Relaxed point defects in LaAg2Al3 (P6/mmm)

Each is one defect in a periodic cell, named by the atoms that it adds and removes. Nearby atoms may have rearranged, and its site needn't be the most stable one. Unless it was free, the lattice is the bulk crystal's, which may come from another functional.

One Al vacancy (Ag18Al26La9), relaxed in r2SCAN:
53
Lattice="-8.3924 -4.8453 0 8.3924 -4.8453 0 0 0 13.178" pbc="T T T"
Ag -2.803 -8.057 0.001
Ag 0.006 -6.479 0.001
Ag -5.595 -6.428 0.046
La 2.797 -4.845 0
Ag -5.595 -3.263 0.046
Ag 0.006 -3.212 0.001
Ag -2.803 -1.633 0.001
Al -1.399 -7.268 2.196
Al 1.41 -7.311 2.196
Al -4.207 -7.225 2.196
Al 0.084 -4.845 2.196
Al 5.51 -4.845 2.196
Al -4.207 -2.466 2.196
Al -1.399 -2.423 2.196
Al 1.41 -2.379 2.196
Ag -5.595 -6.428 4.346
Ag -5.595 -3.263 4.346
Ag -2.803 -8.057 4.392
Ag 0.006 -6.479 4.392
La -2.771 -4.845 4.447
La 2.797 -4.845 4.393
La 8.366 -4.845 4.447
Ag 0.006 -3.212 4.392
Ag -2.803 -1.633 4.392
Al -5.595 -4.845 6.544
Al -1.399 -7.268 6.596
Al 1.406 -7.262 6.584
Al 4.189 -7.262 6.584
Al 0.001 -4.845 6.589
Al 5.594 -4.845 6.589
Al -1.399 -2.423 6.596
Al 1.406 -2.428 6.584
Al 4.189 -2.428 6.584
Ag 0.007 -6.461 8.785
Ag 5.588 -6.461 8.785
Ag -5.595 -6.439 8.785
La -2.795 -4.845 8.785
La 2.797 -4.845 8.785
La 8.39 -4.845 8.785
Ag -5.595 -3.251 8.785
Ag 0.007 -3.229 8.785
Ag 5.588 -3.229 8.785
Al -1.399 -7.268 10.975
Al 1.406 -7.262 10.987
Al 4.189 -7.262 10.987
Al -5.595 -4.845 11.026
Al 0.001 -4.845 10.981
Al 5.594 -4.845 10.981
Al -1.399 -2.423 10.975
Al 1.406 -2.428 10.987
Al 4.189 -2.428 10.987
La -2.771 -4.845 13.123
La 8.366 -4.845 13.123
